Relaxed structures: LaH2I

In LaH2I, every I atom was replaced by Cl or Br. Each began in the structure of LaH2I, and the atoms and the lattice relaxed within its symmetry.

LaH2I (R-3m), relaxed in rev-vdW-DF2 (VASP):
{"group": "R-3m", "cell": {"a": 4.095, "c": 33.909}, "sites": [["H", "6c", 0, 0, 0.1878], ["H", "6c", 0, 0, 0.4551], ["I", "6c", 0, 0, 0.2831], ["La", "6c", 0, 0, 0.1162]]}

LaH2I (R-3m), relaxed in vdW-DF2 (VASP):
{"group": "R-3m", "cell": {"a": 4.211, "c": 35.308}, "sites": [["H", "6c", 0, 0, 0.1866], ["H", "6c", 0, 0, 0.4551], ["I", "6c", 0, 0, 0.2821], ["La", "6c", 0, 0, 0.1169]]}

LaH2I (R-3m), relaxed in r2SCAN+rVV10 (VASP):
{"group": "R-3m", "cell": {"a": 4.104, "c": 34.146}, "sites": [["H", "6c", 0, 0, 0.1875], ["H", "6c", 0, 0, 0.4553], ["I", "6c", 0, 0, 0.2825], ["La", "6c", 0, 0, 0.1164]]}

LaH2I (R-3m), relaxed in PBEsol+D3(BJ) (SIESTA):
{"group": "R-3m", "cell": {"a": 4.022, "c": 32.686}, "sites": [["H", "6c", 0, 0, 0.1887], ["H", "6c", 0, 0, 0.4552], ["I", "6c", 0, 0, 0.2857], ["La", "6c", 0, 0, 0.1154]]}

LaH2Cl (R-3m), relaxed in rev-vdW-DF2 (VASP):
{"group": "R-3m", "cell": {"a": 3.994, "c": 29.769}, "sites": [["Cl", "6c", 0, 0, 0.2855], ["H", "6c", 0, 0, 0.1888], ["H", "6c", 0, 0, 0.4504], ["La", "6c", 0, 0, 0.1082]]}

LaH2Cl (R-3m), relaxed in r2SCAN+rVV10 (VASP):
{"group": "R-3m", "cell": {"a": 3.998, "c": 29.902}, "sites": [["Cl", "6c", 0, 0, 0.2852], ["H", "6c", 0, 0, 0.1886], ["H", "6c", 0, 0, 0.4501], ["La", "6c", 0, 0, 0.1083]]}

LaH2Br (R-3m), relaxed in rev-vdW-DF2 (VASP):
{"group": "R-3m", "cell": {"a": 4.029, "c": 31.559}, "sites": [["Br", "6c", 0, 0, 0.2845], ["H", "6c", 0, 0, 0.1883], ["H", "6c", 0, 0, 0.4528], ["La", "6c", 0, 0, 0.1118]]}

LaH2Br (R-3m), relaxed in vdW-DF2 (VASP):
{"group": "R-3m", "cell": {"a": 4.135, "c": 32.566}, "sites": [["Br", "6c", 0, 0, 0.2843], ["H", "6c", 0, 0, 0.1875], ["H", "6c", 0, 0, 0.4518], ["La", "6c", 0, 0, 0.1122]]}

LaH2Br (R-3m), relaxed in r2SCAN+rVV10 (VASP):
{"group": "R-3m", "cell": {"a": 4.033, "c": 31.663}, "sites": [["Br", "6c", 0, 0, 0.2842], ["H", "6c", 0, 0, 0.1881], ["H", "6c", 0, 0, 0.4526], ["La", "6c", 0, 0, 0.1119]]}

LaH2Br (R-3m), relaxed in PBEsol+D3(BJ) (SIESTA):
{"group": "R-3m", "cell": {"a": 3.963, "c": 30.394}, "sites": [["Br", "6c", 0, 0, 0.2873], ["H", "6c", 0, 0, 0.1892], ["H", "6c", 0, 0, 0.4529], ["La", "6c", 0, 0, 0.1108]]}

LaH2Br (R-3m), held on the lattice of LaH2I, relaxed in r2SCAN+D3(BJ) (VASP):
{"group": "R-3m", "cell": {"a": 4.098, "c": 34.101}, "sites": [["Br", "6c", 0, 0, 0.2754], ["H", "6c", 0, 0, 0.1865], ["H", "6c", 0, 0, 0.4555], ["La", "6c", 0, 0, 0.1158]]}

LaH2Br (R-3m), held on the lattice of LaH2I, relaxed in rev-vdW-DF2 (VASP):
{"group": "R-3m", "cell": {"a": 4.095, "c": 33.909}, "sites": [["Br", "6c", 0, 0, 0.2763], ["H", "6c", 0, 0, 0.1868], ["H", "6c", 0, 0, 0.4554], ["La", "6c", 0, 0, 0.1154]]}

LaH2Br (R-3m), held on the lattice of LaH2I, relaxed in r2SCAN+rVV10 (VASP):
{"group": "R-3m", "cell": {"a": 4.105, "c": 34.147}, "sites": [["Br", "6c", 0, 0, 0.2754], ["H", "6c", 0, 0, 0.1865], ["H", "6c", 0, 0, 0.4554], ["La", "6c", 0, 0, 0.1157]]}
